Relaxed structures: Mg6Ga2N

In Mg6Ga2N, every Ga atom was replaced by Al or In. Each began in the structure of Mg6Ga2N, and the atoms and the lattice relaxed within its symmetry.

Mg6Ga2N (Fm-3m), relaxed in WC (Quantum ESPRESSO):
{"group": "Fm-3m", "cell": {"a": 8.581}, "sites": [["Ga", "8c", 0.25, 0.25, 0.25], ["Mg", "24e", 0, 0, 0.2471], ["N", "4a", 0, 0, 0]]}

Mg6Ga2N (Fm-3m), relaxed in r2SCAN+D4 (our DFT code):
{"group": "Fm-3m", "cell": {"a": 8.552}, "sites": [["Ga", "8c", 0.25, 0.25, 0.25], ["Mg", "24e", 0, 0, 0.2465], ["N", "4a", 0, 0, 0]]}

Mg6Ga2N (Fm-3m), relaxed in SCAN+rVV10 (VASP):
{"group": "Fm-3m", "cell": {"a": 8.557}, "sites": [["Ga", "8c", 0.25, 0.25, 0.25], ["Mg", "24e", 0, 0, 0.2458], ["N", "4a", 0, 0, 0]]}

Mg6Ga2N (Fm-3m), relaxed in LDA (SIESTA):
{"group": "Fm-3m", "cell": {"a": 8.519}, "sites": [["Ga", "8c", 0.25, 0.25, 0.25], ["Mg", "24e", 0, 0, 0.2481], ["N", "4a", 0, 0, 0]]}

Mg6Al2N (Fm-3m), relaxed in PBEsol (our DFT code):
{"group": "Fm-3m", "cell": {"a": 8.66}, "sites": [["Al", "8c", 0.25, 0.25, 0.25], ["Mg", "24e", 0, 0, 0.2464], ["N", "4a", 0, 0, 0]]}

Mg6Al2N (Fm-3m), relaxed in WC (Quantum ESPRESSO):
{"group": "Fm-3m", "cell": {"a": 8.669}, "sites": [["Al", "8c", 0.25, 0.25, 0.25], ["Mg", "24e", 0, 0, 0.2464], ["N", "4a", 0, 0, 0]]}

Mg6Al2N (Fm-3m), relaxed in r2SCAN+D4 (our DFT code):
{"group": "Fm-3m", "cell": {"a": 8.641}, "sites": [["Al", "8c", 0.25, 0.25, 0.25], ["Mg", "24e", 0, 0, 0.2459], ["N", "4a", 0, 0, 0]]}

Mg6Al2N (Fm-3m), relaxed in SCAN+rVV10 (VASP):
{"group": "Fm-3m", "cell": {"a": 8.637}, "sites": [["Al", "8c", 0.25, 0.25, 0.25], ["Mg", "24e", 0, 0, 0.2457], ["N", "4a", 0, 0, 0]]}

Mg6Al2N (Fm-3m), relaxed in HSE06 (our DFT code):
{"group": "Fm-3m", "cell": {"a": 8.685}, "sites": [["Al", "8c", 0.25, 0.25, 0.25], ["Mg", "24e", 0, 0, 0.2454], ["N", "4a", 0, 0, 0]]}

Mg6Al2N (Fm-3m), relaxed in LDA (SIESTA):
{"group": "Fm-3m", "cell": {"a": 8.606}, "sites": [["Al", "8c", 0.25, 0.25, 0.25], ["Mg", "24e", 0, 0, 0.2475], ["N", "4a", 0, 0, 0]]}

Mg6In2N (Fm-3m), relaxed in WC (Quantum ESPRESSO):
{"group": "Fm-3m", "cell": {"a": 8.829}, "sites": [["In", "8c", 0.25, 0.25, 0.25], ["Mg", "24e", 0, 0, 0.2447], ["N", "4a", 0, 0, 0]]}

Mg6In2N (Fm-3m), relaxed in r2SCAN+D4 (our DFT code):
{"group": "Fm-3m", "cell": {"a": 8.812}, "sites": [["In", "8c", 0.25, 0.25, 0.25], ["Mg", "24e", 0, 0, 0.2441], ["N", "4a", 0, 0, 0]]}

Mg6In2N (Fm-3m), relaxed in SCAN+rVV10 (VASP):
{"group": "Fm-3m", "cell": {"a": 8.783}, "sites": [["In", "8c", 0.25, 0.25, 0.25], ["Mg", "24e", 0, 0, 0.2431], ["N", "4a", 0, 0, 0]]}

Mg6In2N (Fm-3m), relaxed in HSE06 (our DFT code):
{"group": "Fm-3m", "cell": {"a": 8.867}, "sites": [["In", "8c", 0.25, 0.25, 0.25], ["Mg", "24e", 0, 0, 0.2434], ["N", "4a", 0, 0, 0]]}

Mg6In2N (Fm-3m), relaxed in LDA (SIESTA):
{"group": "Fm-3m", "cell": {"a": 8.748}, "sites": [["In", "8c", 0.25, 0.25, 0.25], ["Mg", "24e", 0, 0, 0.2459], ["N", "4a", 0, 0, 0]]}

Mg6Al2N (Fm-3m), held on the lattice of Mg6Ga2N, relaxed in r2SCAN (our DFT code):
{"group": "Fm-3m", "cell": {"a": 8.577}, "sites": [["Al", "8c", 0.25, 0.25, 0.25], ["Mg", "24e", 0, 0, 0.2465], ["N", "4a", 0, 0, 0]]}

Mg6Al2N (Fm-3m), held on the lattice of Mg6Ga2N, relaxed in PBEsol (our DFT code):
{"group": "Fm-3m", "cell": {"a": 8.575}, "sites": [["Al", "8c", 0.25, 0.25, 0.25], ["Mg", "24e", 0, 0, 0.2473], ["N", "4a", 0, 0, 0]]}

Mg6Al2N (Fm-3m), held on the lattice of Mg6Ga2N, relaxed in WC (Quantum ESPRESSO):
{"group": "Fm-3m", "cell": {"a": 8.581}, "sites": [["Al", "8c", 0.25, 0.25, 0.25], ["Mg", "24e", 0, 0, 0.2473], ["N", "4a", 0, 0, 0]]}

Mg6Al2N (Fm-3m), held on the lattice of Mg6Ga2N, relaxed in r2SCAN+D4 (our DFT code):
{"group": "Fm-3m", "cell": {"a": 8.552}, "sites": [["Al", "8c", 0.25, 0.25, 0.25], ["Mg", "24e", 0, 0, 0.2467], ["N", "4a", 0, 0, 0]]}

Mg6Al2N (Fm-3m), held on the lattice of Mg6Ga2N, relaxed in SCAN+rVV10 (VASP):
{"group": "Fm-3m", "cell": {"a": 8.557}, "sites": [["Al", "8c", 0.25, 0.25, 0.25], ["Mg", "24e", 0, 0, 0.2465], ["N", "4a", 0, 0, 0]]}

Mg6Al2N (Fm-3m), held on the lattice of Mg6Ga2N, relaxed in HSE06 (our DFT code):
{"group": "Fm-3m", "cell": {"a": 8.616}, "sites": [["Al", "8c", 0.25, 0.25, 0.25], ["Mg", "24e", 0, 0, 0.2462], ["N", "4a", 0, 0, 0]]}

Mg6Al2N (Fm-3m), held on the lattice of Mg6Ga2N, relaxed in LDA (SIESTA):
{"group": "Fm-3m", "cell": {"a": 8.518}, "sites": [["Al", "8c", 0.25, 0.25, 0.25], ["Mg", "24e", 0, 0, 0.2484], ["N", "4a", 0, 0, 0]]}
